Relaxed surfaces of HfTi2AgS6 (P-31m)

Miller indices refer to the conventional cell with roughly a = 6.0 Å, c = 6.4 Å. A slab's termination, or an adsorbate's site, needn't be the most stable one. Unless it was free, the lattice is the bulk crystal's, which may come from another functional.

A (0001) slab (4 Ag, 4 Hf, 24 S and 8 Ti atoms), relaxed in r2SCAN:
40
Lattice="6.0543 0 0 0 10.4864 0 0 0 27.7362" pbc="T T F"
Ag 0.008 0 7.781
S 3.95 0 9.249
S 1.058 1.831 9.248
S 4.072 3.431 9.238
S 0.925 5.243 9.235
S 4.072 7.056 9.238
S 1.058 8.656 9.248
Hf 3.013 5.243 10.615
Hf 0.014 0 10.742
Ti 3.051 1.781 10.703
Ti 6.032 3.529 10.677
Ti 6.032 6.957 10.677
Ti 3.051 8.705 10.703
S 2.106 0 12.131
S 5.016 1.817 12.142
S 1.978 3.443 12.109
S 5.098 5.243 12.122
S 1.978 7.043 12.109
S 5.016 8.669 12.142
Ag 3.001 5.243 13.842
Ag 0.026 0 13.894
S 3.983 0 15.615
S 1.049 1.8 15.627
S 4.065 3.426 15.594
S 0.921 5.243 15.606
S 4.065 7.06 15.594
S 1.049 8.686 15.627
Ti 6.031 3.462 17.034
Hf 3.013 5.243 16.994
Ti 6.031 7.024 17.034
Hf 0.014 0 17.121
Ti 3.05 1.714 17.059
Ti 3.05 8.772 17.059
S 2.102 0 18.501
S 5.01 1.812 18.499
S 1.969 3.413 18.488
S 5.131 5.243 18.487
S 1.969 7.074 18.488
S 5.01 8.674 18.499
Ag 3.019 5.243 19.956

A (0001) slab (2 Ag, 2 Hf, 12 S and 4 Ti atoms), relaxed in r2SCAN with the first 10 atoms held:
20
Lattice="6.0543 0 0 -3.0272 5.2432 0 0 0 25.9944" pbc="T T F"
S 2.093 0 10.385
S -1.046 1.812 10.385
S 1.981 3.431 10.385
Ag 0 0 12.126
S 3.962 0 13.868
S 1.046 1.812 13.868
S -1.981 3.431 13.868
Hf 0 0 15.31
Ti 3.027 1.748 15.31
Ti 0 3.495 15.31
S 3.963 0 7.526
S 1.045 1.811 7.526
S -1.982 3.432 7.526
Hf 0 0 8.901
Ti 3.027 1.748 8.94
Ti 0 3.495 8.94
S 2.12 0 16.789
S -1.06 1.836 16.789
S 1.967 3.407 16.789
Ag 0 0 18.243

A (2-1-12) slab (5 Ag, 5 Hf, 30 S and 10 Ti atoms), relaxed in r2SCAN:
50
Lattice="8.7868 0 0 0 10.4864 0 0 0 24.4088" pbc="T T F"
S 4.001 0 7.403
S 0.908 0 7.568
S 0.859 3.417 7.58
S 0.859 7.069 7.58
S 4.229 3.441 7.875
S 4.229 7.046 7.875
Hf 2.531 5.243 8.031
Ti 2.557 1.804 8.081
Ti 2.557 8.682 8.081
Ag 6.059 0 8.615
S 7.544 5.243 9.66
S 7.421 1.839 9.754
Ag 4.95 5.243 9.811
S 7.421 8.647 9.754
Hf 0.325 0 9.994
Ti 0.377 3.513 10.069
Ti 0.377 6.973 10.069
S 2.202 1.803 10.341
S 2.202 8.684 10.341
S 2.138 5.243 10.407
S 5.468 0 11.897
S 5.362 3.445 11.94
S 5.362 7.041 11.94
Ag 2.751 0 12.204
Ti 7.145 1.806 12.204
Hf 7.145 5.243 12.204
Ti 7.145 8.68 12.204
S 0.034 0 12.512
S 0.141 3.445 12.468
S 0.141 7.041 12.468
S 3.364 5.243 14.002
S 3.3 1.803 14.068
S 3.3 8.684 14.068
Ti 5.125 3.513 14.34
Ti 5.125 6.973 14.34
Hf 5.177 0 14.415
Ag 0.552 5.243 14.598
S 6.868 1.839 14.655
S 6.745 5.243 14.749
S 6.868 8.647 14.655
Ag 8.23 0 15.794
Ti 2.945 1.804 16.328
Ti 2.945 8.682 16.328
Hf 2.972 5.243 16.378
S 1.274 3.441 16.534
S 1.274 7.046 16.534
S 4.594 0 16.84
S 4.644 3.417 16.829
S 4.644 7.069 16.829
S 1.501 0 17.006

A (2-1-11) slab (8 Ag, 8 Hf, 48 S and 16 Ti atoms), relaxed in r2SCAN:
80
Lattice="8.7868 0 0 3.728 16.8297 0 0 0 25.936" pbc="T T F"
S 3.745 16.817 8.1
S 4.455 5.43 8.313
S 8.569 11.013 8.29
S 2.326 2.569 8.358
S 10.705 13.864 8.35
S 6.509 8.216 8.485
Ag 5.488 15.398 8.914
S 4 10.08 9.047
S 6.487 1.714 9.074
Ti 8.959 2.176 9.118
Hf 2.149 4.959 9.092
Ti 4.343 7.621 9.137
Ti 6.445 10.415 9.115
Hf 8.385 13.338 9.111
Ti 10.506 16.056 9.104
S 8.454 4.51 9.172
S 1.88 7.441 9.187
S 5.908 12.89 9.174
S 8.088 15.863 9.164
Ag 10.771 11.509 9.64
Ag 4.539 3.199 9.728
S 0.454 1.933 11.373
S 4.536 7.416 11.406
S 6.712 10.34 11.392
S 10.801 15.84 11.366
S 2.443 4.723 11.456
S 8.696 13.125 11.466
Hf 6.653 1.589 11.615
Hf 4.123 9.998 11.618
Ti 8.752 4.383 11.667
Ti 2.046 7.196 11.652
Ti 6.213 12.773 11.703
Ti 8.333 15.606 11.706
S 8.452 6.779 11.815
S 5.931 15.197 11.822
S 4.21 1.158 11.891
S 6.351 4.057 11.891
S 10.455 9.587 11.86
S 3.82 12.463 11.859
Ag 6.493 8.24 12.959
Ag 3.936 16.674 12.977
S 9.137 4.028 14.045
S 2.491 6.927 14.045
S 7.036 1.306 14.121
S 4.498 9.717 14.114
S 6.609 12.451 14.076
S 8.761 15.328 14.076
Ti 2.096 9.308 14.23
Ti 4.216 12.142 14.233
Ti 4.655 0.889 14.284
Ti 6.736 3.702 14.269
Hf 8.835 6.496 14.321
Hf 6.306 14.917 14.318
S 2.165 0.669 14.53
S 4.258 3.362 14.48
S 10.52 11.79 14.47
S 3.717 14.574 14.544
S 6.247 6.152 14.563
S 8.415 9.075 14.57
Ag 2.162 4.886 16.208
Ag 8.445 13.406 16.296
S 4.821 0.644 16.749
Ti 2.358 0.464 16.798
Hf 4.552 3.126 16.844
S 7.033 3.575 16.764
Ti 6.529 5.909 16.818
Ti 8.71 8.859 16.832
S 2.341 9.052 16.772
Hf 10.83 11.577 16.825
S 4.521 12.025 16.762
Ti 3.984 14.5 16.821
S 9.001 6.371 16.862
S 6.429 14.835 16.889
Ag 4.941 9.516 17.021
S 3.92 16.699 17.451
S 2.246 2.655 17.622
S 4.375 5.516 17.578
S 8.511 11.05 17.586
S 10.646 13.902 17.646
S 6.684 8.098 17.836

A (11-22) slab (5 Ag, 5 Hf, 30 S and 10 Ti atoms), relaxed in r2SCAN:
50
Lattice="8.7868 0 0 0 10.4864 0 0 0 27.2799" pbc="T T F"
S 8.563 1.885 7.686
S 8.563 8.601 7.686
S 7.682 5.243 8.192
Hf 0.128 0 9.198
Ti 0.006 3.413 9.356
Ti 0.006 7.073 9.356
S 2.318 3.458 9.641
S 2.318 7.028 9.641
S 2.468 0 9.706
Ag 5.967 5.243 9.96
S 8.388 1.771 11.016
S 8.388 8.715 11.016
S 8.441 5.243 11.143
Hf 2.124 5.243 11.433
Ti 2.139 1.727 11.487
Ti 2.139 8.76 11.487
Ag 6.564 0 11.589
S 4.525 1.796 11.84
S 4.525 8.691 11.84
S 4.579 5.243 11.97
S 1.656 0 13.082
S 1.796 3.398 13.186
S 1.796 7.089 13.186
Hf 4.172 0 13.64
Ti 4.172 3.399 13.64
Ag 8.565 5.243 13.64
Ti 4.172 7.088 13.64
S 6.547 3.398 14.093
S 6.547 7.089 14.093
S 6.687 0 14.198
S 3.764 5.243 15.31
S 3.819 1.796 15.44
S 3.819 8.691 15.44
Ag 1.779 0 15.69
Ti 6.204 1.727 15.793
Hf 6.219 5.243 15.847
Ti 6.204 8.76 15.793
S 8.689 5.243 16.137
S 8.742 1.771 16.264
S 8.742 8.715 16.264
Ag 2.376 5.243 17.32
S 5.875 0 17.574
S 6.025 3.458 17.639
S 6.025 7.028 17.639
Ti 8.337 3.413 17.924
Ti 8.337 7.073 17.924
Hf 8.215 0 18.082
S 0.661 5.243 19.088
S 8.567 1.885 19.594
S 8.567 8.601 19.594
